Relaxed structures: I41/amd Mo2N(001) on I41md TaAs(001)

5 cells of Mo2N(001) on 8 of TaAs(001), with [2-10] along [1-10]; the film is strained by +2.2% and +2.2% in the plane and −1.9% along its normal. The learned potential PET-MAD placed the film on the substrate, for up to three pairs of terminations. DFT then relaxed up to 6 Å on each side of the interface, with the rest of the substrate held and the rest of the film rigid, and the same atoms of each slab alone.

The interface (32 As, 60 Mo, 30 N and 32 Ta atoms), relaxed in r2SCAN+rVV10:
154
Lattice="6.8749 6.8749 0 -6.8749 6.8749 0 0 0 35.84" pbc="T T F"
As 0.003 1.709 7.046
As -3.434 5.146 7.046
As 0.003 5.146 7.046
As 3.441 5.146 7.046
As -3.434 8.584 7.046
As 0.003 8.584 7.046
As 3.441 8.584 7.046
As 0.003 12.021 7.046
Ta -1.712 3.426 8.004
Ta 1.725 3.426 8.004
Ta -5.15 6.864 8.004
Ta -1.712 6.864 8.004
Ta 1.725 6.864 8.004
Ta 5.163 6.864 8.004
Ta -1.712 10.301 8.004
Ta 1.725 10.301 8.004
As -3.433 3.435 10.009
As 0.004 3.435 10.009
As -6.87 6.873 10.009
As -3.433 6.873 10.009
As 0.004 6.873 10.009
As 3.442 6.873 10.009
As -3.433 10.31 10.009
As 0.004 10.31 10.009
Ta -1.715 1.717 10.991
Ta -5.152 5.155 10.991
Ta -1.715 5.155 10.991
Ta 1.722 5.155 10.991
Ta -5.152 8.592 10.991
Ta -1.715 8.592 10.991
Ta 1.722 8.592 10.991
Ta -1.715 12.03 10.991
As -1.725 3.441 12.944
As 1.719 3.443 12.934
As -5.16 6.882 12.94
As -1.726 6.875 12.939
As 1.725 6.866 12.934
As 5.169 6.867 12.945
As -1.705 10.309 12.939
As 1.729 10.302 12.941
Ta -0.005 1.73 13.885
Ta -3.456 5.159 13.909
Ta -0.003 5.157 13.908
Ta 3.448 5.151 13.909
Ta -3.438 8.604 13.899
Ta 0.007 8.579 13.899
Ta 3.449 8.579 13.885
Ta 0.025 12.025 13.91
As 1.691 1.777 15.844
As 1.756 8.528 15.845
As -1.717 8.592 15.85
As -1.716 1.715 15.877
As -5.153 5.154 15.904
As -1.774 5.207 15.877
As 1.722 5.154 15.87
As -1.654 11.973 15.877
Ta 0.051 0.088 16.832
Ta -0.103 3.542 16.762
Ta 3.55 6.76 16.765
Ta -3.433 6.914 16.818
Ta 0.041 6.929 16.785
Ta 3.393 10.222 16.833
Ta -3.476 10.254 16.791
Ta 0.003 10.267 16.818
Mo -1.709 1.726 18.727
Mo -1.701 8.586 18.698
N -2.446 6.606 18.779
N -0.985 10.581 18.773
N 0.37 0.98 18.857
N 3.074 9.342 18.85
Mo -2.945 4.7 19.024
Mo -0.498 12.487 19.02
Mo 1.085 3.115 19.076
Mo 3.676 4.531 19.145
Mo -0.239 5.785 19.141
Mo 2.362 7.214 19.073
N 1.722 5.163 19.17
Mo -4.61 7.223 19.178
Mo 1.176 9.967 19.179
Mo -1.061 3.706 20.811
Mo -5.151 5.156 20.796
Mo 4.496 6.606 20.814
Mo 0.313 7.929 20.828
N -1.724 8.588 20.811
Mo -3.746 9.248 20.832
Mo 0.258 1.109 21.009
N -3.102 4.39 21.04
Mo -2.422 6.546 20.963
Mo 3.181 9.178 20.998
Mo -1.016 10.631 20.958
N -0.348 12.777 21.037
N 1.013 3.085 21.136
N 2.404 7.211 21.136
Mo 1.71 5.145 21.193
Mo -4.457 7.211 22.747
Mo 0.998 9.973 22.743
Mo 3.805 4.469 22.758
Mo -0.386 5.837 22.759
Mo 5.154 8.586 22.775
N -1.057 3.772 22.907
N 4.473 6.518 22.907
N 0.334 7.903 22.912
N -3.796 9.268 22.913
N 1.711 12.02 22.898
Mo -1.722 8.579 22.988
Mo 1.018 3.07 23.139
Mo -3.1 4.464 23.081
Mo 2.408 7.213 23.141
Mo -0.343 12.696 23.077
Mo 0.349 1.028 24.666
Mo 1.724 5.153 24.666
Mo -2.4 6.528 24.666
Mo 3.099 9.278 24.666
Mo -1.025 10.652 24.666
N 3.761 4.413 24.845
N -0.364 5.788 24.845
N -4.489 7.163 24.845
N 5.136 8.538 24.845
N 1.011 9.913 24.845
Mo -1.02 3.746 24.977
Mo 4.48 6.496 24.977
Mo 0.355 7.871 24.977
Mo -3.77 9.246 24.977
Mo 1.73 11.996 24.977
N 0.301 0.997 26.707
N 1.676 5.122 26.707
N -2.449 6.497 26.707
N 3.051 9.247 26.707
N -1.074 10.622 26.707
Mo 0.973 3.083 26.795
Mo -3.152 4.458 26.795
Mo 2.347 7.208 26.795
Mo -1.777 8.583 26.795
Mo -0.402 12.708 26.795
Mo -1.696 1.714 26.938
Mo 3.803 4.464 26.938
Mo -0.321 5.839 26.938
Mo -4.446 7.214 26.938
Mo 1.053 9.964 26.938
Mo -1.06 3.767 28.585
Mo 4.44 6.517 28.585
Mo 0.315 7.892 28.585
Mo -3.81 9.267 28.585
Mo 1.69 12.017 28.585
Mo 0.489 0.99 28.67
Mo 1.864 5.115 28.67
Mo -2.261 6.49 28.67
Mo 3.239 9.24 28.67
Mo -0.886 10.615 28.67
N 0.968 3.11 28.925
N -3.157 4.485 28.925
N 2.343 7.235 28.925
N -1.782 8.61 28.925
N -0.407 12.735 28.925

The strained slab of I41/amd Mo2N(001) alone (60 Mo and 30 N atoms), relaxed in r2SCAN+rVV10:
90
Lattice="6.8749 6.8749 0 -6.8749 6.8749 0 0 0 24" pbc="T T F"
N 0.334 1.038 6.941
N 1.709 5.163 6.941
N -2.416 6.539 6.941
N 3.084 9.288 6.941
N -1.041 10.663 6.941
Mo 1.036 3.094 7.187
Mo -3.087 4.47 7.187
Mo 2.413 7.22 7.187
Mo -1.712 8.595 7.187
Mo -0.338 12.719 7.187
Mo -1.732 1.734 7.312
Mo 3.767 4.485 7.312
Mo -0.357 5.859 7.312
Mo -4.482 7.234 7.312
Mo 1.018 9.984 7.312
Mo -1.034 3.801 8.905
Mo -5.159 5.176 8.905
Mo 4.466 6.55 8.905
Mo 0.341 7.926 8.905
Mo -3.784 9.3 8.905
Mo 0.309 1.029 9.07
Mo 1.683 5.155 9.07
Mo -2.443 6.529 9.069
Mo 3.057 9.279 9.07
Mo -1.068 10.655 9.069
N 0.998 3.105 9.167
N -3.127 4.48 9.167
N 2.373 7.23 9.167
N -1.752 8.605 9.167
N -0.377 12.73 9.167
Mo 3.756 4.479 10.886
Mo -0.369 5.854 10.886
Mo -4.495 7.229 10.886
Mo 5.131 8.604 10.886
Mo 1.006 9.979 10.886
N -1.056 3.779 11.015
N 4.443 6.529 11.015
N 0.319 7.904 11.015
N -3.806 9.279 11.015
N 1.694 12.029 11.015
Mo 1.008 3.058 11.224
Mo -3.117 4.432 11.224
Mo 2.383 7.183 11.224
Mo -1.741 8.558 11.224
Mo -0.366 12.683 11.224
Mo 0.326 1.015 12.783
Mo 1.701 5.14 12.783
Mo -2.424 6.515 12.783
Mo 3.076 9.265 12.783
Mo -1.049 10.64 12.783
N 3.738 4.401 12.962
N -0.387 5.776 12.962
N -4.512 7.151 12.962
N 5.113 8.526 12.962
N 0.988 9.901 12.962
Mo -1.043 3.734 13.094
Mo 4.457 6.484 13.094
Mo 0.332 7.859 13.094
Mo -3.793 9.234 13.094
Mo 1.707 11.984 13.094
N 0.278 0.984 14.823
N 1.653 5.109 14.823
N -2.472 6.484 14.823
N 3.028 9.234 14.823
N -1.097 10.609 14.823
Mo 0.949 3.071 14.912
Mo -3.176 4.446 14.912
Mo 2.324 7.196 14.912
Mo -1.801 8.571 14.912
Mo -0.426 12.696 14.912
Mo 3.78 4.452 15.055
Mo -0.345 5.827 15.055
Mo -4.47 7.202 15.055
Mo 5.155 8.577 15.055
Mo 1.03 9.952 15.055
Mo -1.084 3.755 16.702
Mo 4.416 6.505 16.702
Mo 0.291 7.88 16.702
Mo -3.834 9.255 16.702
Mo 1.666 12.005 16.702
Mo 0.466 0.978 16.786
Mo 1.841 5.103 16.786
Mo -2.284 6.478 16.786
Mo 3.216 9.228 16.786
Mo -0.909 10.603 16.786
N 0.944 3.098 17.042
N -3.181 4.473 17.042
N 2.319 7.223 17.042
N -1.806 8.598 17.042
N -0.431 12.722 17.042
